Relaxed structures: P21212 Pd7Se4(100) on P4/mmm CoPt(001)

1 cell of Pd7Se4(100) on 8 of CoPt(001), with [001] along [100]; the film is strained by +3.8% and +0.5% in the plane and −2.9% along its normal. The learned potential PET-MAD placed the film on the substrate, for up to three pairs of terminations. DFT then relaxed up to 6 Å on each side of the interface, with the rest of the substrate held and the rest of the film rigid, and the same atoms of each slab alone.

The interface (32 Co, 28 Pd, 32 Pt and 16 Se atoms), relaxed in r2SCAN+rVV10:
108
Lattice="5.3438 0 0 0 10.6875 0 0 0 40.32" pbc="T T F"
Pt 1.336 1.336 6.685
Pt 4.008 1.336 6.685
Pt 1.336 4.008 6.685
Pt 4.008 4.008 6.685
Pt 1.336 6.68 6.685
Pt 4.008 6.68 6.685
Pt 1.336 9.352 6.685
Pt 4.008 9.352 6.685
Co 0 0 8.541
Co 2.672 0 8.541
Co 0 2.672 8.541
Co 2.672 2.672 8.541
Co 0 5.344 8.541
Co 2.672 5.344 8.541
Co 0 8.016 8.541
Co 2.672 8.016 8.541
Pt 1.336 1.336 10.396
Pt 4.008 1.336 10.396
Pt 1.336 4.008 10.396
Pt 4.008 4.008 10.396
Pt 1.336 6.68 10.396
Pt 4.008 6.68 10.396
Pt 1.336 9.352 10.396
Pt 4.008 9.352 10.396
Co 0 0 12.252
Co 2.672 0 12.252
Co 0 2.672 12.252
Co 2.672 2.672 12.252
Co 0 5.344 12.252
Co 2.672 5.344 12.252
Co 0 8.016 12.252
Co 2.672 8.016 12.252
Pt 1.336 1.336 14.108
Pt 4.008 1.336 14.108
Pt 1.336 4.008 14.108
Pt 4.008 4.008 14.108
Pt 1.336 6.68 14.108
Pt 4.008 6.68 14.108
Pt 1.336 9.352 14.108
Pt 4.008 9.352 14.108
Co 0.003 2.696 15.953
Co 2.67 2.679 15.967
Co 0.004 5.337 15.961
Co 2.654 5.337 15.965
Co 2.635 8.029 15.971
Co 5.326 8.027 15.954
Co 2.648 10.669 15.952
Co 5.329 10.663 15.952
Pt 1.331 1.326 17.764
Pt 4.029 1.325 17.789
Pt 4.007 4.006 17.823
Pt 1.3 6.694 17.809
Pt 3.993 6.675 17.79
Pt 3.937 9.349 17.818
Pt 1.329 4.035 17.864
Pt 1.241 9.361 17.891
Co 2.621 0.029 19.61
Co 2.652 2.535 19.561
Co 2.613 7.967 19.597
Co 0.091 2.578 19.655
Co 5.31 5.416 19.731
Co 2.683 5.492 19.682
Co 5.208 0 19.826
Co 5.188 8.066 19.755
Se 3.909 3.609 21.162
Pd 1.496 4.083 21.406
Pd 1.611 1.295 21.492
Pd 1.334 7.023 21.543
Pd 3.354 9.343 21.5
Pd 3.98 6.694 21.643
Se 5.049 0.122 22.385
Se 0.231 5.374 23.058
Pd 5.048 2.809 23.181
Pd 1.348 9.339 23.383
Pd 3.127 0.852 23.724
Se 3.204 7.857 23.812
Se 1.443 2.274 24.807
Pd 1.467 6.398 24.845
Pd 3.21 3.895 25.122
Pd 5.006 8.428 25.432
Pd 1.437 0.025 25.97
Se 4.139 0.072 25.951
Se 4.958 5.32 26.066
Pd 5.079 2.412 26.576
Pd 3.241 6.778 26.844
Se 1.436 8.386 27.185
Pd 1.537 4.485 27.268
Pd 3.209 9.833 28.109
Se 3.315 3.043 28.189
Pd 1.51 1.436 28.536
Pd 5.018 7.761 28.801
Se 5.176 10.59 29.314
Se 0.505 5.402 29.363
Pd 3.261 5.428 29.382
Pd 5.021 3.053 29.936
Pd 1.609 9.249 30.218
Pd 3.391 0.879 30.577
Se 3.33 7.623 30.677
Se 1.59 2.385 31.379
Pd 1.331 6.197 31.523
Pd 3.15 4.131 31.893
Pd 5.222 8.437 32.164
Pd 1.657 0.085 32.628
Se 4.254 0.139 32.782
Pd 5.018 2.475 32.861
Se 5.072 5.08 33.038
Pd 3.311 6.844 33.205
Se 1.679 8.562 33.745

The strained slab of P21212 Pd7Se4(100) alone (28 Pd and 16 Se atoms), relaxed in r2SCAN+rVV10:
44
Lattice="5.3438 0 0 0 10.6875 0 0 0 25.92" pbc="T T F"
Se 0.451 5.945 6.872
Se 3.281 3.174 7.022
Pd 2.986 9.883 7.059
Pd 1.58 1.508 7.335
Pd 4.928 8.017 7.712
Se 5.08 10.65 7.954
Pd 1.778 4.568 8.325
Pd 4.94 2.813 8.747
Pd 4.415 5.522 8.822
Pd 1.453 9.364 9.18
Pd 3.187 0.859 9.397
Se 3.244 7.783 9.474
Pd 1.432 6.352 10.317
Se 1.378 2.289 10.363
Pd 3.161 3.889 10.696
Pd 5.014 8.392 11.056
Se 4.95 5.328 11.536
Pd 1.436 0.066 11.615
Se 4.145 0.079 11.551
Pd 5.054 2.403 12.151
Pd 3.216 6.768 12.42
Pd 1.512 4.475 12.843
Se 1.411 8.377 12.76
Pd 3.184 9.823 13.684
Se 3.29 3.034 13.765
Pd 1.484 1.427 14.112
Pd 4.992 7.752 14.376
Se 0.48 5.393 14.938
Se 5.151 10.581 14.889
Pd 3.236 5.419 14.957
Pd 4.996 3.043 15.511
Pd 1.584 9.24 15.793
Pd 3.366 0.869 16.152
Se 3.305 7.614 16.252
Se 1.565 2.375 16.954
Pd 1.306 6.187 17.098
Pd 3.124 4.122 17.468
Pd 5.197 8.428 17.739
Pd 1.632 0.075 18.203
Se 4.229 0.13 18.357
Pd 4.992 2.466 18.436
Se 5.047 5.071 18.613
Pd 3.286 6.834 18.781
Se 1.654 8.552 19.321

The interface (32 Co, 28 Pd, 32 Pt and 16 Se atoms), relaxed in r2SCAN+rVV10:
108
Lattice="5.3438 0 0 0 10.6875 0 0 0 40.32" pbc="T T F"
Pt 1.336 1.336 6.714
Pt 4.008 1.336 6.714
Pt 1.336 4.008 6.714
Pt 4.008 4.008 6.714
Pt 1.336 6.68 6.714
Pt 4.008 6.68 6.714
Pt 1.336 9.352 6.714
Pt 4.008 9.352 6.714
Co 0 0 8.569
Co 2.672 0 8.569
Co 0 2.672 8.569
Co 2.672 2.672 8.569
Co 0 5.344 8.569
Co 2.672 5.344 8.569
Co 0 8.016 8.569
Co 2.672 8.016 8.569
Pt 1.336 1.336 10.425
Pt 4.008 1.336 10.425
Pt 1.336 4.008 10.425
Pt 4.008 4.008 10.425
Pt 1.336 6.68 10.425
Pt 4.008 6.68 10.425
Pt 1.336 9.352 10.425
Pt 4.008 9.352 10.425
Co 0 0 12.28
Co 2.672 0 12.28
Co 0 2.672 12.28
Co 2.672 2.672 12.28
Co 0 5.344 12.28
Co 2.672 5.344 12.28
Co 0 8.016 12.28
Co 2.672 8.016 12.28
Pt 1.336 1.336 14.136
Pt 4.008 1.336 14.136
Pt 1.336 4.008 14.136
Pt 4.008 4.008 14.136
Pt 1.336 6.68 14.136
Pt 4.008 6.68 14.136
Pt 1.336 9.352 14.136
Pt 4.008 9.352 14.136
Co 0.014 0 15.98
Co 2.678 0.01 15.972
Co 0.004 2.672 15.988
Co 2.661 2.675 15.987
Co 0.004 5.347 15.992
Co 2.668 5.343 15.989
Co 0.007 8.014 15.985
Co 2.691 8.013 15.984
Pt 1.342 1.335 17.844
Pt 4.011 1.339 17.837
Pt 1.363 9.352 17.834
Pt 4.026 9.356 17.824
Pt 1.331 4.001 17.883
Pt 3.995 4.008 17.853
Pt 1.359 6.678 17.864
Pt 4.025 6.693 17.862
Co 0.053 8.054 19.638
Co 2.688 2.65 19.711
Co 5.289 2.643 19.689
Co 5.327 5.342 19.661
Co 2.771 5.391 19.714
Co 2.662 8.007 19.744
Co 2.703 10.677 19.68
Co 5.342 10.681 19.689
Se 4.033 9.283 21.349
Se 1.276 1.318 21.36
Se 1.377 4.683 21.474
Pd 3.98 1.299 21.632
Pd 4.02 4.048 21.566
Pd 1.361 9.398 21.623
Pd 0.098 6.785 21.789
Pd 2.923 6.364 22.462
Pd 0.653 3.152 23.267
Se 1.42 7.87 23.583
Se 3.31 2.717 23.822
Pd 3.326 9.355 23.885
Pd 1.685 0.833 24.13
Pd 4.707 7.069 24.559
Se 0.349 4.737 25.21
Pd 3 4.838 25.161
Se 5.068 10.418 25.151
Pd 4.873 2.315 25.686
Pd 1.321 8.751 26.037
Se 3.119 7.139 26.374
Pd 3.024 0.353 26.451
Pd 1.34 5.699 27.3
Se 1.242 1.796 27.373
Pd 3.039 3.406 27.72
Pd 4.879 7.769 27.989
Se 4.818 4.8 28.57
Se 3.988 10.149 28.571
Pd 1.245 10.152 28.573
Pd 4.804 1.817 29.145
Pd 3.067 6.23 29.442
Se 1.278 7.837 29.724
Pd 1.349 3.881 29.841
Pd 3.113 9.231 30.642
Se 3.039 2.36 30.828
Pd 1.197 0.736 31.047
Pd 4.935 7.306 31.468
Se 0.447 4.9 31.898
Pd 3.041 4.861 31.982
Pd 5.007 2.638 32.2
Se 5.148 9.836 32.181
Pd 3.296 0.533 32.689
Pd 1.887 8.773 32.926
Se 3.429 6.897 33.438
Pd 0.968 6.371 33.706

The strained slab of P21212 Pd7Se4(100) alone (28 Pd and 16 Se atoms), relaxed in r2SCAN+rVV10:
44
Lattice="5.3438 0 0 0 10.6875 0 0 0 25.92" pbc="T T F"
Se 1.443 1.69 6.501
Pd 3.123 3.399 6.926
Se 4.904 5.126 7.234
Pd 4.827 7.804 7.313
Se 4.072 10.156 7.507
Pd 1.457 10.193 7.656
Pd 4.988 1.895 8.092
Pd 3.012 6.138 8.358
Pd 1.245 4.033 8.697
Se 1.365 7.816 8.833
Se 3.123 2.572 9.641
Pd 3.151 9.334 9.671
Pd 1.35 0.974 10.055
Pd 4.829 7.219 10.32
Se 0.343 4.832 10.865
Pd 3.082 4.81 10.864
Se 4.959 10.259 10.944
Pd 4.792 2.469 11.47
Pd 1.326 8.785 11.742
Se 3.124 7.173 12.079
Pd 3.029 0.387 12.155
Pd 1.345 5.733 13.004
Se 1.248 1.83 13.078
Pd 3.045 3.44 13.425
Pd 4.884 7.803 13.694
Se 4.823 4.834 14.275
Pd 1.251 10.186 14.277
Se 3.993 10.183 14.276
Pd 4.81 1.851 14.849
Pd 3.073 6.264 15.146
Se 1.284 7.872 15.428
Pd 1.354 3.915 15.545
Pd 3.118 9.265 16.347
Se 3.044 2.394 16.533
Pd 1.202 0.77 16.752
Pd 4.94 7.34 17.172
Se 0.452 4.934 17.603
Pd 3.047 4.895 17.687
Pd 5.013 2.672 17.905
Se 5.154 9.87 17.886
Pd 3.301 0.567 18.393
Pd 1.893 8.807 18.631
Se 3.435 6.931 19.142
Pd 0.974 6.405 19.41

The interface (32 Co, 28 Pd, 32 Pt and 16 Se atoms), relaxed in r2SCAN+rVV10:
108
Lattice="5.3438 0 0 0 10.6875 0 0 0 40.32" pbc="T T F"
Pt 1.336 1.336 6.781
Pt 4.008 1.336 6.781
Pt 1.336 4.008 6.781
Pt 4.008 4.008 6.781
Pt 1.336 6.68 6.781
Pt 4.008 6.68 6.781
Pt 1.336 9.352 6.781
Pt 4.008 9.352 6.781
Co 0 0 8.636
Co 2.672 0 8.636
Co 0 2.672 8.636
Co 2.672 2.672 8.636
Co 0 5.344 8.636
Co 2.672 5.344 8.636
Co 0 8.016 8.636
Co 2.672 8.016 8.636
Pt 1.336 1.336 10.492
Pt 4.008 1.336 10.492
Pt 1.336 4.008 10.492
Pt 4.008 4.008 10.492
Pt 1.336 6.68 10.492
Pt 4.008 6.68 10.492
Pt 1.336 9.352 10.492
Pt 4.008 9.352 10.492
Co 0 0 12.348
Co 2.672 0 12.348
Co 0 2.672 12.348
Co 2.672 2.672 12.348
Co 0 5.344 12.348
Co 2.672 5.344 12.348
Co 0 8.016 12.348
Co 2.672 8.016 12.348
Pt 1.336 1.336 14.203
Pt 4.008 1.336 14.203
Pt 1.336 4.008 14.203
Pt 4.008 4.008 14.203
Pt 1.336 6.68 14.203
Pt 4.008 6.68 14.203
Pt 1.336 9.352 14.203
Pt 4.008 9.352 14.203
Co 2.648 2.687 16.04
Co 5.327 2.672 16.041
Co 2.677 10.686 16.034
Co 5.337 10.673 16.027
Co 2.641 5.384 16.074
Co 5.341 5.383 16.07
Co 0.019 8.005 16.077
Co 2.672 7.996 16.075
Pt 1.314 1.328 17.86
Pt 3.997 1.338 17.88
Pt 1.261 4.014 17.922
Pt 3.949 4.029 17.865
Pt 1.343 9.365 17.904
Pt 4.009 9.379 17.896
Pt 1.368 6.685 18.032
Pt 4.037 6.707 17.99
Co 2.631 2.65 19.602
Co 0.019 8.161 19.748
Co 5.334 0.04 19.77
Co 2.665 0.057 19.777
Co 5.156 2.679 19.774
Co 2.704 5.229 19.808
Co 5.281 5.265 19.798
Co 2.742 8.189 19.795
Se 1.288 1.645 21.345
Pd 1.422 6.722 21.313
Pd 3.052 3.568 21.812
Pd 1.339 9.489 21.777
Se 3.961 10.283 21.766
Pd 4.187 7.885 22.009
Se 4.823 5.179 22.12
Pd 4.8 1.84 23.001
Pd 2.861 5.992 23.414
Pd 1.043 3.965 23.606
Se 1.127 7.707 23.71
Pd 2.837 9.27 24.347
Se 2.906 2.498 24.466
Pd 1.169 0.854 24.851
Pd 4.56 7.208 25.159
Se 4.689 10.164 25.64
Se 0.069 4.765 25.74
Pd 2.845 4.694 25.8
Pd 4.59 2.388 26.29
Pd 1.087 8.706 26.561
Se 2.886 7.094 26.898
Pd 2.791 0.309 26.975
Pd 1.106 5.655 27.824
Se 1.009 1.751 27.898
Pd 2.806 3.361 28.244
Pd 4.646 7.725 28.513
Se 4.519 4.839 29.05
Pd 1.04 10.06 29.078
Se 3.793 10.075 29.074
Pd 4.595 1.752 29.617
Pd 2.776 6.217 29.958
Pd 0.978 3.877 30.313
Se 1.008 7.81 30.327
Se 2.782 2.394 31.173
Pd 2.933 9.178 31.186
Pd 1.027 0.776 31.495
Pd 4.597 7.083 31.964
Pd 2.719 4.724 32.374
Se 0.17 4.691 32.498
Se 4.773 10.088 32.653
Pd 4.592 2.396 32.755
Pd 1.259 8.518 33.166
Pd 2.724 0.276 33.443
Se 2.888 6.822 33.64

The strained slab of P21212 Pd7Se4(100) alone (28 Pd and 16 Se atoms), relaxed in r2SCAN+rVV10:
44
Lattice="5.3438 0 0 0 10.6875 0 0 0 25.6" pbc="T T F"
Se 0.729 1.528 6.531
Pd 2.364 3.239 6.929
Pd 0.83 5.894 7.022
Se 4.346 4.512 7.592
Pd 4.427 8.03 7.634
Se 3.483 10.278 7.697
Pd 1.025 10.186 7.858
Pd 4.389 1.905 8.235
Pd 2.9 6.053 8.725
Se 1.062 7.647 8.937
Pd 0.946 3.83 9.064
Pd 2.776 9.198 9.841
Se 2.779 2.452 10.027
Pd 0.963 0.863 10.287
Pd 4.622 7.145 10.602
Pd 2.784 4.749 11.173
Se 0.042 4.773 11.16
Se 4.602 10.095 11.151
Pd 4.548 2.412 11.731
Pd 1.045 8.73 12.002
Se 2.843 7.118 12.339
Pd 2.748 0.332 12.415
Se 0.967 1.775 13.338
Pd 1.064 5.678 13.264
Pd 2.764 3.385 13.685
Pd 4.604 7.749 13.954
Se 4.476 4.863 14.491
Pd 0.998 10.083 14.519
Se 3.751 10.099 14.514
Pd 4.553 1.776 15.057
Pd 2.734 6.241 15.399
Pd 0.936 3.9 15.753
Se 0.966 7.834 15.767
Se 2.74 2.418 16.614
Pd 2.891 9.202 16.626
Pd 0.985 0.8 16.935
Pd 4.555 7.107 17.404
Pd 2.677 4.748 17.815
Se 0.128 4.715 17.938
Se 4.73 10.112 18.094
Pd 4.55 2.42 18.195
Pd 1.217 8.541 18.606
Pd 2.682 0.299 18.883
Se 2.845 6.846 19.081
